Relaxed structures from a DFT study of cyclo[CCCHCHCCHCHCH] adsorbed on Rh(111)

They can include metastable forms and reference structures, such as a clean host or a free molecule. Learned potentials proposed many of the starting structures, and made any amorphous part.

A slab (C8H5Rh64), relaxed in rev-vdW-DF2 with the first 32 atoms held:
77
Lattice="10.7803 0 0 -5.3901 9.336 0 0 0 22.5" pbc="T T F"
Rh 0 1.556 6
Rh 2.695 1.556 6
Rh 5.39 1.556 6
Rh 8.085 1.556 6
Rh -1.347 3.89 6
Rh 1.347 3.89 6
Rh 4.043 3.89 6
Rh 6.738 3.89 6
Rh -2.695 6.224 6
Rh 0 6.224 6
Rh 2.695 6.224 6
Rh 5.39 6.224 6
Rh -4.043 8.558 6
Rh -1.348 8.558 6
Rh 1.348 8.558 6
Rh 4.043 8.558 6
Rh 1.347 0.778 8.2
Rh 4.043 0.778 8.2
Rh 6.738 0.778 8.2
Rh 9.433 0.778 8.2
Rh 0 3.112 8.2
Rh 2.695 3.112 8.2
Rh 5.39 3.112 8.2
Rh 8.085 3.112 8.2
Rh -1.347 5.446 8.2
Rh 1.347 5.446 8.2
Rh 4.043 5.446 8.2
Rh 6.738 5.446 8.2
Rh -2.695 7.78 8.2
Rh 0 7.78 8.2
Rh 2.695 7.78 8.2
Rh 5.39 7.78 8.2
Rh 2.695 0.009 10.36
Rh 10.769 0.011 10.352
Rh 1.344 2.329 10.359
Rh 4.045 2.328 10.358
Rh 6.737 2.322 10.364
Rh 9.418 2.333 10.356
Rh -2.701 4.682 10.374
Rh -0.008 4.678 10.366
Rh 2.698 4.678 10.364
Rh 5.392 4.667 10.357
Rh -4.044 7.005 10.351
Rh -1.364 7.022 10.385
Rh 1.341 7.012 10.368
Rh 4.052 7.019 10.385
Rh -0.026 9.318 10.414
Rh 2.716 9.316 10.423
Rh 5.39 1.567 12.526
Rh 8.057 1.574 12.536
Rh -1.355 3.889 12.532
Rh 1.347 3.927 12.523
Rh 4.036 3.886 12.528
Rh 6.728 3.864 12.517
Rh 0.015 6.22 12.532
Rh 2.676 6.224 12.53
Rh -0.02 1.647 12.589
Rh 2.693 1.602 12.593
Rh -2.664 6.184 12.589
Rh 5.373 6.177 12.575
Rh -4.086 8.554 12.562
Rh 1.336 8.555 12.568
Rh -1.331 8.54 12.782
Rh 3.983 8.578 12.829
C 2.038 0.474 14.117
C 0.632 0.568 14.12
C 6.218 7.203 14.059
C -3.264 6.716 14.558
C 5.019 7.75 14.711
C -2.235 9.079 14.716
C 4.908 9.17 14.733
C -2.179 7.654 14.828
H -3.25 5.8 15.165
H 3.889 0.324 15.283
H 9.593 0.35 15.39
H 4.405 7.123 15.367
H -1.326 7.243 15.377

A slab (C8H5Rh64), relaxed in rev-vdW-DF2 with the first 32 atoms held:
77
Lattice="10.7803 0 0 -5.3901 9.336 0 0 0 22.5" pbc="T T F"
Rh 0 1.556 6
Rh 2.695 1.556 6
Rh 5.39 1.556 6
Rh 8.085 1.556 6
Rh -1.347 3.89 6
Rh 1.347 3.89 6
Rh 4.043 3.89 6
Rh 6.738 3.89 6
Rh -2.695 6.224 6
Rh 0 6.224 6
Rh 2.695 6.224 6
Rh 5.39 6.224 6
Rh -4.043 8.558 6
Rh -1.348 8.558 6
Rh 1.348 8.558 6
Rh 4.043 8.558 6
Rh 1.347 0.778 8.2
Rh 4.043 0.778 8.2
Rh 6.738 0.778 8.2
Rh 9.433 0.778 8.2
Rh 0 3.112 8.2
Rh 2.695 3.112 8.2
Rh 5.39 3.112 8.2
Rh 8.085 3.112 8.2
Rh -1.347 5.446 8.2
Rh 1.347 5.446 8.2
Rh 4.043 5.446 8.2
Rh 6.738 5.446 8.2
Rh -2.695 7.78 8.2
Rh 0 7.78 8.2
Rh 2.695 7.78 8.2
Rh 5.39 7.78 8.2
Rh 5.375 4.676 10.331
Rh 5.385 0.023 10.408
Rh 8.078 0.005 10.37
Rh 1.352 2.334 10.365
Rh 4.063 2.337 10.391
Rh 6.738 2.333 10.374
Rh 9.421 2.334 10.37
Rh -2.688 4.67 10.352
Rh 0.001 4.677 10.355
Rh 2.692 4.672 10.355
Rh -1.377 6.991 10.42
Rh 1.335 7.008 10.368
Rh 4.032 7.002 10.35
Rh 6.74 6.984 10.39
Rh -2.69 9.331 10.369
Rh 5.392 9.328 10.365
Rh 0.031 1.535 12.522
Rh 2.683 1.543 12.535
Rh 1.353 3.886 12.532
Rh 0.015 6.223 12.533
Rh 2.677 6.227 12.519
Rh 1.349 8.536 12.528
Rh -4.034 8.574 12.538
Rh 4.042 8.554 12.532
Rh 8.117 1.518 12.608
Rh -1.308 3.842 12.576
Rh 4.009 3.889 12.584
Rh 6.761 3.92 12.571
Rh 5.339 6.28 12.584
Rh -1.359 8.568 12.558
Rh 5.415 1.525 12.809
Rh -2.651 6.238 12.859
C 8.167 3.658 14.075
C 5.287 3.905 14.126
C 5.909 5.169 14.127
C 7.929 2.292 14.579
C 5.363 2.58 14.739
C -2.505 4.979 14.726
C 6.571 1.818 14.847
C 7.09 5.768 14.758
H 8.712 1.825 15.194
H 4.489 2.232 15.299
H 6.503 0.879 15.402
H -1.66 5.204 15.385
H -3.793 6.644 15.402

A slab (C8H5Rh64), relaxed in rev-vdW-DF2 with the first 32 atoms held:
77
Lattice="10.7803 0 0 -5.3901 9.336 0 0 0 22.5" pbc="T T F"
Rh 0 1.556 6
Rh 2.695 1.556 6
Rh 5.39 1.556 6
Rh 8.085 1.556 6
Rh -1.347 3.89 6
Rh 1.347 3.89 6
Rh 4.043 3.89 6
Rh 6.738 3.89 6
Rh -2.695 6.224 6
Rh 0 6.224 6
Rh 2.695 6.224 6
Rh 5.39 6.224 6
Rh -4.043 8.558 6
Rh -1.348 8.558 6
Rh 1.348 8.558 6
Rh 4.043 8.558 6
Rh 1.347 0.778 8.2
Rh 4.043 0.778 8.2
Rh 6.738 0.778 8.2
Rh 9.433 0.778 8.2
Rh 0 3.112 8.2
Rh 2.695 3.112 8.2
Rh 5.39 3.112 8.2
Rh 8.085 3.112 8.2
Rh -1.347 5.446 8.2
Rh 1.347 5.446 8.2
Rh 4.043 5.446 8.2
Rh 6.738 5.446 8.2
Rh -2.695 7.78 8.2
Rh 0 7.78 8.2
Rh 2.695 7.78 8.2
Rh 5.39 7.78 8.2
Rh 0.002 0.007 10.378
Rh 5.377 0.007 10.355
Rh 8.085 0.005 10.355
Rh -1.345 2.337 10.376
Rh 1.338 2.326 10.372
Rh 4.023 2.322 10.38
Rh 6.738 2.336 10.362
Rh -2.694 4.678 10.379
Rh -0.004 4.672 10.364
Rh 2.688 4.665 10.355
Rh 5.391 4.671 10.358
Rh -4.034 7.005 10.379
Rh -1.356 7.008 10.368
Rh 1.334 7.006 10.359
Rh 4.041 7.004 10.355
Rh -2.715 9.327 10.405
Rh 5.396 1.568 12.524
Rh 8.084 1.566 12.529
Rh -1.358 3.899 12.537
Rh 1.344 3.926 12.516
Rh 4.045 3.898 12.514
Rh 6.734 3.888 12.527
Rh 0.025 6.209 12.537
Rh 2.685 6.224 12.523
Rh 5.339 6.176 12.515
Rh 1.349 8.57 12.514
Rh 3.961 8.557 12.518
Rh 2.709 1.606 12.616
Rh -1.256 8.559 12.616
Rh -0.015 1.608 12.658
Rh -2.679 6.197 12.658
Rh -4.138 8.524 12.673
C 1.04 0.938 14.242
C -2.965 7.479 14.245
C -1.912 8.357 14.416
C 2.176 1.676 14.748
C -4.311 7.696 14.72
C -4.917 8.993 14.674
H 1.977 2.745 14.896
H 4.791 9.02 14.927
H 5.825 6.848 14.986
C -1.59 9.251 15.503
C 3.216 1.139 15.622
H -0.792 8.959 16.192
H 3.59 1.813 16.398

A slab (C8H5Rh64), relaxed in rev-vdW-DF2 with the first 32 atoms held:
77
Lattice="10.7803 0 0 -5.3901 9.336 0 0 0 22.5" pbc="T T F"
Rh 0 1.556 6
Rh 2.695 1.556 6
Rh 5.39 1.556 6
Rh 8.085 1.556 6
Rh -1.347 3.89 6
Rh 1.347 3.89 6
Rh 4.043 3.89 6
Rh 6.738 3.89 6
Rh -2.695 6.224 6
Rh 0 6.224 6
Rh 2.695 6.224 6
Rh 5.39 6.224 6
Rh -4.043 8.558 6
Rh -1.348 8.558 6
Rh 1.348 8.558 6
Rh 4.043 8.558 6
Rh 1.347 0.778 8.2
Rh 4.043 0.778 8.2
Rh 6.738 0.778 8.2
Rh 9.433 0.778 8.2
Rh 0 3.112 8.2
Rh 2.695 3.112 8.2
Rh 5.39 3.112 8.2
Rh 8.085 3.112 8.2
Rh -1.347 5.446 8.2
Rh 1.347 5.446 8.2
Rh 4.043 5.446 8.2
Rh 6.738 5.446 8.2
Rh -2.695 7.78 8.2
Rh 0 7.78 8.2
Rh 2.695 7.78 8.2
Rh 5.39 7.78 8.2
Rh 9.429 2.325 10.344
Rh -0.002 0.006 10.367
Rh 2.686 0.008 10.369
Rh 5.383 0.005 10.361
Rh 8.088 0.005 10.36
Rh 4.033 2.345 10.367
Rh 1.328 2.352 10.389
Rh 6.741 2.353 10.387
Rh -0.004 4.678 10.354
Rh 2.669 4.657 10.408
Rh 5.391 4.668 10.378
Rh 8.072 4.673 10.354
Rh -4.033 6.999 10.385
Rh -1.36 6.99 10.387
Rh 1.345 7.008 10.363
Rh 4.045 7.002 10.368
Rh 2.703 1.558 12.537
Rh 5.355 1.55 12.53
Rh 4.045 3.889 12.55
Rh 5.367 6.246 12.53
Rh 2.716 6.253 12.52
Rh -4.052 8.579 12.545
Rh -1.365 8.598 12.526
Rh 1.355 8.59 12.522
Rh 4.042 8.563 12.526
Rh 8.044 1.534 12.611
Rh -0.015 1.554 12.61
Rh -1.311 3.943 12.553
Rh 0.051 6.297 12.557
Rh 6.69 3.877 12.656
Rh -2.742 6.239 12.714
Rh 1.398 3.921 12.798
C -0.73 2.697 14.126
C 8.626 2.724 14.109
C -1.502 5.33 14.076
C 7.59 3.661 14.612
C -0.197 5.746 14.567
C 0.477 3.272 14.726
C -2.771 5.055 14.703
C 0.779 4.672 14.803
H -0.127 6.617 15.235
H 1.133 2.584 15.267
H 6.811 3.286 15.285
H 1.666 4.95 15.381
H -3.191 5.706 15.479

A slab (C8H5Rh64), relaxed in rev-vdW-DF2 with the first 32 atoms held:
77
Lattice="10.7803 0 0 -5.3901 9.336 0 0 0 22.5" pbc="T T F"
Rh 0 1.556 6
Rh 2.695 1.556 6
Rh 5.39 1.556 6
Rh 8.085 1.556 6
Rh -1.347 3.89 6
Rh 1.347 3.89 6
Rh 4.043 3.89 6
Rh 6.738 3.89 6
Rh -2.695 6.224 6
Rh 0 6.224 6
Rh 2.695 6.224 6
Rh 5.39 6.224 6
Rh -4.043 8.558 6
Rh -1.348 8.558 6
Rh 1.348 8.558 6
Rh 4.043 8.558 6
Rh 1.347 0.778 8.2
Rh 4.043 0.778 8.2
Rh 6.738 0.778 8.2
Rh 9.433 0.778 8.2
Rh 0 3.112 8.2
Rh 2.695 3.112 8.2
Rh 5.39 3.112 8.2
Rh 8.085 3.112 8.2
Rh -1.347 5.446 8.2
Rh 1.347 5.446 8.2
Rh 4.043 5.446 8.2
Rh 6.738 5.446 8.2
Rh -2.695 7.78 8.2
Rh 0 7.78 8.2
Rh 2.695 7.78 8.2
Rh 5.39 7.78 8.2
Rh 2.682 0.018 10.379
Rh 5.387 0.009 10.368
Rh 8.097 0.019 10.393
Rh 10.777 0.004 10.351
Rh 1.351 2.346 10.354
Rh 4.015 2.313 10.424
Rh 6.756 2.315 10.411
Rh 9.426 2.343 10.354
Rh -0.005 4.664 10.36
Rh 2.702 4.666 10.358
Rh 5.388 4.657 10.365
Rh 8.076 4.663 10.358
Rh -1.359 7.012 10.369
Rh 1.347 7.011 10.361
Rh 4.039 7.018 10.376
Rh 6.728 7.001 10.357
Rh 4.048 3.906 12.53
Rh 6.717 3.902 12.53
Rh -2.704 6.22 12.536
Rh 2.688 6.222 12.525
Rh 5.386 6.197 12.518
Rh -0.016 6.263 12.525
Rh -1.339 8.56 12.537
Rh 1.32 8.552 12.529
Rh 0.036 1.55 12.562
Rh 5.384 1.553 12.566
Rh -1.365 3.932 12.591
Rh 1.345 3.983 12.593
Rh -4.032 8.515 12.566
Rh 4.006 8.518 12.599
Rh 2.74 1.565 12.84
Rh 8.055 1.551 12.759
C 0.526 0.199 14.061
C -0.723 2.797 14.117
C 0.682 2.903 14.121
C 4.624 9.039 14.568
C 1.716 0.764 14.717
C 8.945 2.049 14.706
C 1.803 2.185 14.74
C 8.918 0.623 14.83
H 4.619 8.119 15.169
H 8.2 2.616 15.273
H 2.337 0.146 15.374
H 8.065 0.201 15.369
H 2.503 2.714 15.392
